Relaxed crystal structures

ZnTe (P6422), relaxed in PBE:
{"group": "P6_422", "cell": {"a": 4.346, "c": 9.764}, "sites": [["Zn", "3c", 0.5, 0, 0], ["Te", "3d", 0.5, 0, 0.5]]}

ZnTe (P63/mmc), relaxed in PBE:
{"group": "P6_3/mmc", "cell": {"a": 4.514, "c": 6.932}, "sites": [["Zn", "2c", "1/3", "2/3", 0.25], ["Te", "2d", "1/3", "2/3", 0.75]]}

ZnTe (Fm-3m), relaxed in PBE:
{"group": "Fm-3m", "cell": {"a": 5.77}, "sites": [["Zn", "4a", 0, 0, 0], ["Te", "4b", 0.5, 0.5, 0.5]]}

ZnTe (Pa-3), relaxed in PBE:
{"group": "Pa-3", "cell": {"a": 7.577}, "sites": [["Zn", "8c", 0.3427, 0.3427, 0.3427], ["Te", "8c", 0.1423, 0.1423, 0.1423]]}

ZnTe (R3m), relaxed in PBE:
{"group": "R3m", "cell": {"a": 11.831, "c": 3.939}, "sites": [["Zn", "9b", 0.9015, 0.0985, 0.475], ["Te", "9b", 0.1076, 0.8924, 0.0035]]}

ZnTe (P-43n), relaxed in PBE:
{"group": "P-43n", "cell": {"a": 7.574}, "sites": [["Zn", "8e", 0.202, 0.202, 0.202], ["Te", "2a", 0, 0, 0], ["Te", "6d", 0.25, 0, 0.5]]}

ZnTe (P63/mmc), relaxed in PBE:
{"group": "P6_3/mmc", "cell": {"a": 4.084, "c": 6.707}, "sites": [["Zn", "2a", 0, 0, 0], ["Te", "2c", "1/3", "2/3", 0.25]]}

ZnTe (C2/c), relaxed in PBE:
{"group": "C2/c", "cell": {"a": 7.598, "b": 4.275, "c": 19.722, "beta": 88.8}, "sites": [["Zn", "4a", 0, 0, 0], ["Zn", "8f", 0.7603, 0.4909, 0.1672], ["Te", "8f", 0.7308, -0.0106, 0.0833], ["Te", "4e", 0, 0.2355, 0.25]]}

ZnTe (P-1), relaxed in PBE:
{"group": "P-1", "cell": {"a": 7.685, "b": 7.186, "c": 10.033, "alpha": 99.76, "beta": 84.5, "gamma": 120.53}, "sites": [["Zn", "2i", 0.9697, 0.9105, 0.1675], ["Zn", "2i", 0.5988, 0.6385, 0.9307], ["Zn", "2i", 0.7076, 0.3661, 0.7419], ["Zn", "2i", 0.5566, 0.3026, 0.3972], ["Te", "2i", 0.3559, 0.0185, 0.1893], ["Te", "2i", -0.0057, 0.7212, 0.8946], ["Te", "2i", 0.3511, 0.3052, 0.6626], ["Te", "2i", 0.8541, 0.2812, 0.4987]]}

ZnTe (P-43m), relaxed in PBE:
{"group": "P-43m", "cell": {"a": 6.177}, "sites": [["Zn", "1a", 0, 0, 0], ["Zn", "3d", 0.5, 0, 0], ["Te", "4e", 0.2575, 0.2575, 0.2575]]}

ZnTe (R3c), relaxed in PBE:
{"group": "R3c", "cell": {"a": 14.567, "c": 7.032}, "sites": [["Zn", "18b", 0.0004, 0.1322, 0], ["Te", "18b", 0.1477, 0.4804, 0.0214]]}
